Relaxed structures: Im-3m Na(110) on P213 PtAl(110)

8 cells of Na(110) on 3 of PtAl(110), with [001] along [1-11]; the film is strained by +0.8% and +0.8% in the plane and −0.5% along its normal. The learned potential PET-MAD placed the film on the substrate, for up to three pairs of terminations. DFT then relaxed up to 6 Å on each side of the interface, with the rest of the substrate held and the rest of the film rigid, and the same atoms of each slab alone.

The interface (Al48Na32Pt48), relaxed in r2SCAN+rVV10:
128
Lattice="4.8691 6.886 0 -9.7383 6.886 0 0 0 38.4" pbc="T T F"
Pt -2.84 5.032 7.402
Pt 2.029 5.032 7.402
Pt -2.84 11.918 7.402
Al -5.292 4.476 7.834
Al -0.423 4.476 7.834
Al -5.292 11.361 7.834
Pt -1.963 2.414 7.952
Pt -6.832 9.3 7.952
Pt -1.963 9.3 7.952
Al 0.444 1.681 8.4
Al -4.425 8.567 8.4
Al 0.444 8.567 8.4
Al -6.82 6.925 8.742
Al -1.951 6.926 8.742
Al 2.919 6.925 8.742
Pt -4.443 6.256 9.473
Pt 0.426 6.256 9.473
Pt -4.443 13.142 9.473
Al -2.893 4.077 9.63
Al 1.976 4.077 9.63
Al -2.893 10.963 9.63
Pt -0.428 3.443 10.266
Pt -5.297 10.329 10.266
Pt -0.428 10.329 10.266
Pt -7.788 8.584 10.629
Pt -2.919 8.584 10.629
Pt 1.951 8.584 10.629
Al -0.478 1.06 11.244
Pt -6.843 5.829 11.231
Pt -1.973 5.829 11.231
Pt 2.896 5.829 11.231
Al -5.347 7.946 11.244
Al -0.478 7.946 11.244
Al -4.397 5.186 11.916
Al 0.472 5.186 11.916
Al -4.397 12.072 11.916
Al -1.974 3.44 12.338
Al -6.843 10.326 12.338
Al -1.974 10.326 12.338
Pt 0.462 2.789 12.982
Al -7.762 7.534 12.982
Al -2.893 7.534 12.982
Al 1.976 7.534 12.982
Pt -4.407 9.675 12.982
Pt 0.462 9.675 12.982
Pt -5.332 6.886 13.636
Pt -0.463 6.886 13.636
Pt 4.407 6.886 13.636
Pt -2.897 5.165 14.05
Pt 1.972 5.165 14.05
Pt -2.897 12.05 14.05
Pt -1.972 2.376 14.704
Al -5.327 4.516 14.704
Al -0.458 4.516 14.704
Pt -6.841 9.262 14.704
Pt -1.972 9.262 14.704
Al -5.327 11.402 14.704
Al 0.449 1.719 15.336
Al -4.414 8.6 15.341
Al 0.458 8.603 15.339
Al -6.845 6.861 15.774
Al -1.979 6.867 15.779
Al 2.893 6.87 15.776
Al -2.895 4.112 16.442
Al 1.97 4.107 16.43
Pt -4.422 6.224 16.432
Pt 0.451 6.229 16.428
Al -2.904 10.984 16.436
Pt -4.418 13.114 16.432
Pt -5.322 10.336 17.049
Pt -0.463 3.464 17.057
Pt -0.458 10.338 17.051
Pt -7.761 8.618 17.426
Pt 1.988 8.63 17.443
Pt -2.895 8.613 17.454
Al -0.469 1.12 18.07
Al -5.327 7.991 18.081
Al -0.46 8 18.053
Pt -6.888 5.769 18.184
Pt -2.021 5.799 18.199
Pt 2.884 5.774 18.179
Al -4.418 5.132 18.889
Al 0.475 5.146 18.889
Al -4.423 12.056 18.919
Al -6.844 10.292 19.214
Al -1.944 10.299 19.235
Al -1.955 3.465 19.28
Al 1.929 7.464 19.777
Al -7.789 7.561 19.751
Pt -4.35 9.751 19.841
Pt 0.505 2.858 19.857
Al -2.964 7.533 19.855
Pt 0.553 9.702 19.852
Pt -5.385 6.982 20.331
Pt -0.492 7.025 20.3
Pt 4.416 7.089 20.358
Na -2.836 12.061 21.681
Na 3.401 4.847 21.8
Na -3.713 5.088 21.884
Na -0.068 4.83 22.034
Na -2.253 1.969 22.241
Na -1.152 9.055 22.224
Na -8.443 8.602 22.468
Na -4.759 8.751 22.508
Na 1.175 6.815 25.019
Na -4.985 13.601 25.047
Na -6.134 6.722 25.064
Na -2.407 6.809 25.056
Na -4.658 3.44 25.276
Na -1.049 3.402 25.338
Na -7.141 10.313 25.323
Na -3.444 10.351 25.308
Na -2.331 1.663 28.247
Na -7.2 5.105 28.247
Na -3.548 5.106 28.247
Na 0.104 5.105 28.247
Na -8.417 8.549 28.247
Na -4.765 8.549 28.247
Na -1.113 8.549 28.247
Na -5.982 11.992 28.247
Na -4.765 3.388 31.188
Na -1.113 3.388 31.188
Na -9.634 6.831 31.188
Na -5.982 6.831 31.188
Na -2.33 6.831 31.188
Na 1.322 6.831 31.188
Na -7.199 10.274 31.188
Na -3.548 10.274 31.188

The strained slab of Im-3m Na(110) alone (Na32), relaxed in r2SCAN+rVV10:
32
Lattice="4.8691 6.886 0 -9.7383 6.886 0 0 0 22.4" pbc="T T F"
Na -2.346 1.686 6.823
Na -3.613 5.138 6.843
Na 0.031 5.11 6.832
Na -8.416 8.575 6.839
Na -4.77 8.571 6.822
Na -1.126 8.58 6.826
Na -6.046 12.028 6.829
Na -2.392 12.019 6.821
Na -4.789 3.394 9.724
Na -1.133 3.395 9.726
Na -9.661 6.839 9.734
Na -6.017 6.846 9.727
Na -2.37 6.843 9.718
Na 1.284 6.836 9.72
Na -7.214 10.284 9.728
Na -3.566 10.281 9.723
Na -2.352 1.668 12.638
Na -7.221 5.111 12.638
Na -3.57 5.111 12.638
Na 0.082 5.111 12.638
Na -8.439 8.554 12.638
Na -4.787 8.554 12.638
Na -1.135 8.554 12.638
Na -6.004 11.997 12.638
Na -4.787 3.393 15.579
Na -1.135 3.393 15.579
Na -9.656 6.836 15.579
Na -6.004 6.836 15.579
Na -2.352 6.836 15.579
Na 1.3 6.836 15.579
Na -7.221 10.279 15.579
Na -3.569 10.279 15.579

The interface (Al48Na32Pt48), relaxed in r2SCAN+rVV10:
128
Lattice="4.8691 6.886 0 -9.7383 6.886 0 0 0 38.4" pbc="T T F"
Al -6.765 6.801 7.434
Al -1.896 6.801 7.434
Al 2.973 6.801 7.434
Al -2.942 4.067 7.982
Al 1.927 4.067 7.982
Pt -4.327 6.176 7.959
Pt 0.542 6.176 7.959
Al -2.942 10.953 7.982
Pt -4.327 13.062 7.959
Pt -0.538 3.518 8.578
Pt -5.407 10.404 8.578
Pt -0.538 10.404 8.578
Pt -7.771 8.619 8.831
Pt -2.902 8.619 8.831
Pt 1.967 8.619 8.831
Al -0.438 1.143 9.488
Al -5.307 8.029 9.488
Al -0.438 8.029 9.488
Pt -6.83 5.836 9.743
Pt -1.961 5.836 9.743
Pt 2.909 5.836 9.743
Al -4.416 5.156 10.296
Al 0.453 5.156 10.296
Al -4.416 12.042 10.296
Al -1.966 3.401 10.668
Al -6.835 10.287 10.668
Al -1.966 10.287 10.668
Pt 0.482 2.771 11.34
Al -7.782 7.553 11.315
Al -2.913 7.553 11.315
Al 1.956 7.553 11.315
Pt -4.387 9.657 11.34
Pt 0.483 9.657 11.34
Pt -5.337 6.901 11.987
Pt -0.467 6.901 11.987
Pt 4.402 6.901 11.987
Pt -2.905 5.157 12.417
Pt 1.965 5.157 12.417
Pt -2.905 12.043 12.417
Pt -1.972 2.376 13.045
Al -5.327 4.516 13.045
Al -0.458 4.516 13.045
Pt -6.841 9.262 13.045
Pt -1.972 9.262 13.045
Al -5.327 11.402 13.045
Al 0.458 1.722 13.693
Al -4.411 8.607 13.693
Al 0.458 8.607 13.693
Al -6.846 6.886 14.119
Al -1.976 6.886 14.119
Al 2.893 6.886 14.119
Al -2.893 4.091 14.767
Al 1.976 4.091 14.767
Pt -4.407 6.232 14.767
Pt 0.462 6.232 14.767
Al -2.893 10.977 14.767
Pt -4.407 13.118 14.767
Pt -0.464 3.442 15.398
Pt -5.328 10.33 15.388
Pt -0.462 10.328 15.384
Pt -7.785 8.59 15.844
Pt -2.904 8.591 15.838
Pt 1.967 8.597 15.854
Al -0.485 1.065 16.482
Pt -6.838 5.834 16.506
Pt -1.949 5.825 16.498
Pt 2.913 5.836 16.5
Al -5.35 7.958 16.462
Al -0.476 7.952 16.468
Al -4.384 5.202 17.114
Al 0.472 5.202 17.126
Al -4.399 12.094 17.145
Al -1.986 3.451 17.543
Al -6.859 10.338 17.485
Al -2.009 10.36 17.486
Pt 0.46 2.782 18.088
Pt -4.393 9.676 18.075
Pt 0.465 9.676 18.064
Al -7.757 7.468 18.297
Al -2.861 7.478 18.282
Al 2.005 7.504 18.324
Pt -5.305 6.92 18.901
Pt -0.434 6.912 18.952
Pt 4.398 6.919 18.995
Pt 1.894 5.088 19.247
Pt -2.982 5.115 19.291
Pt -3.007 12.019 19.351
Al -5.428 4.569 19.676
Al -5.41 11.421 19.744
Al -0.522 4.557 19.783
Pt -6.763 9.288 19.805
Pt -1.937 9.318 19.808
Pt -1.933 2.449 19.956
Al 0.566 1.885 20.408
Al -4.334 8.729 20.422
Al 0.463 8.807 20.408
Na 2.083 6.74 21.608
Na -6.458 6.909 21.629
Na -1.922 6.925 21.578
Na -4.586 13.234 22.138
Na -3.708 4.262 22.172
Na -2.627 10.554 22.252
Na -7.04 10.347 22.389
Na -0.884 3.086 22.752
Na -4.165 8.176 24.541
Na -0.32 8.496 24.647
Na 0.916 5.067 25.215
Na -7.862 8.285 25.162
Na -1.703 1.208 25.35
Na -6.319 5.035 25.251
Na -5.102 11.633 25.289
Na -2.668 4.976 25.405
Na -3.993 3.168 28.198
Na -0.341 3.168 28.198
Na -8.862 6.611 28.198
Na -5.21 6.611 28.198
Na -1.558 6.611 28.198
Na 2.094 6.611 28.198
Na -6.428 10.054 28.198
Na -2.776 10.054 28.198
Na -1.558 1.451 31.139
Na -6.427 4.894 31.139
Na -2.775 4.894 31.139
Na 0.876 4.894 31.139
Na -7.644 8.337 31.139
Na -3.993 8.337 31.139
Na -0.341 8.337 31.139
Na -5.21 11.78 31.139

The interface (Al48Na32Pt48), relaxed in r2SCAN+rVV10:
128
Lattice="4.8691 6.886 0 -9.7383 6.886 0 0 0 38.4" pbc="T T F"
Al 0.176 1.624 7.449
Al -4.693 8.51 7.449
Al 0.176 8.51 7.449
Al -6.871 6.818 7.769
Al -2.001 6.818 7.769
Al 2.868 6.818 7.769
Pt -4.418 6.193 8.238
Pt 0.451 6.193 8.238
Pt -4.418 13.079 8.238
Al -2.97 4.099 8.37
Al 1.899 4.099 8.37
Al -2.97 10.985 8.37
Pt -0.57 3.482 8.808
Pt -5.439 10.368 8.808
Pt -0.57 10.368 8.808
Pt -7.781 8.639 9.329
Pt -2.912 8.639 9.329
Pt 1.957 8.639 9.329
Al -0.487 1.108 10.074
Pt -6.836 5.826 10.081
Pt -1.967 5.826 10.081
Pt 2.902 5.826 10.081
Al -5.356 7.994 10.074
Al -0.487 7.994 10.074
Al -4.431 5.159 10.683
Al 0.438 5.159 10.683
Al -4.431 12.045 10.683
Al -1.949 3.44 11.078
Al -6.818 10.326 11.078
Al -1.949 10.326 11.078
Pt 0.471 2.801 11.743
Pt -4.398 9.687 11.743
Pt 0.471 9.687 11.743
Al -7.783 7.542 11.759
Al -2.914 7.542 11.759
Al 1.956 7.542 11.759
Pt -5.335 6.896 12.414
Pt -0.466 6.896 12.414
Pt 4.403 6.896 12.414
Pt -2.897 5.165 12.809
Pt 1.972 5.165 12.809
Pt -2.897 12.05 12.809
Pt -1.972 2.376 13.463
Al -5.327 4.516 13.463
Al -0.458 4.516 13.463
Pt -6.841 9.262 13.463
Pt -1.972 9.262 13.463
Al -5.327 11.402 13.463
Al 0.458 1.722 14.111
Al -4.411 8.607 14.111
Al 0.458 8.607 14.111
Al -6.846 6.886 14.536
Al -1.976 6.886 14.536
Al 2.893 6.886 14.536
Al -2.898 4.092 15.169
Al 1.971 4.08 15.17
Pt -4.416 6.237 15.175
Pt 0.454 6.235 15.175
Al -2.896 10.971 15.177
Pt -4.415 13.12 15.179
Pt -0.448 3.428 15.81
Pt -5.32 10.316 15.807
Pt -0.457 10.322 15.815
Pt -7.787 8.584 16.271
Pt -2.915 8.593 16.272
Pt 1.962 8.596 16.251
Al -0.477 1.064 16.924
Pt -6.871 5.821 16.884
Pt -1.986 5.839 16.876
Pt 2.877 5.811 16.866
Al -5.351 7.957 16.911
Al -0.474 7.962 16.919
Al -4.408 5.202 17.543
Al 0.452 5.18 17.55
Al -4.421 12.071 17.559
Al -2.001 3.502 17.875
Al -6.875 10.348 17.9
Al -2.014 10.347 17.924
Pt 0.491 9.69 18.534
Pt 0.469 2.776 18.574
Pt -4.409 9.671 18.568
Al -7.839 7.487 18.747
Al -2.932 7.517 18.729
Al 1.916 7.494 18.66
Pt -5.41 6.904 19.257
Pt -0.497 6.888 19.295
Pt 4.301 6.884 19.282
Pt 1.922 5.123 19.669
Pt -2.937 5.165 19.686
Pt -2.95 12.007 19.695
Pt -1.948 2.47 20.084
Al -5.363 4.562 20.123
Al -0.486 4.521 20.198
Pt -6.803 9.339 20.155
Pt -1.767 9.285 20.164
Al -5.36 11.428 20.193
Na -4.322 8.507 21.41
Na 0.266 1.54 21.596
Na 1.583 7.28 21.667
Na -6.841 6.916 21.93
Na -1.729 6.873 22.006
Na -3.377 3.724 22.277
Na 2.241 4.051 22.457
Na -2.708 10.825 22.455
Na -5.286 12.555 24.889
Na -0.597 8.98 25.016
Na -1.728 2.146 25.055
Na 0.63 5.576 25.219
Na -7.856 8.888 25.248
Na -4.306 9.012 25.175
Na -2.984 5.652 25.3
Na -6.506 5.559 25.383
Na -4.198 3.856 28.207
Na -0.546 3.856 28.207
Na -9.067 7.299 28.207
Na -5.415 7.299 28.207
Na -1.763 7.299 28.207
Na 1.889 7.299 28.207
Na -6.633 10.742 28.207
Na -2.981 10.742 28.207
Na -1.763 2.139 31.148
Na -6.632 5.582 31.148
Na -2.98 5.582 31.148
Na 0.671 5.582 31.148
Na -7.85 9.025 31.148
Na -4.198 9.025 31.148
Na -0.546 9.025 31.148
Na -5.415 12.468 31.148
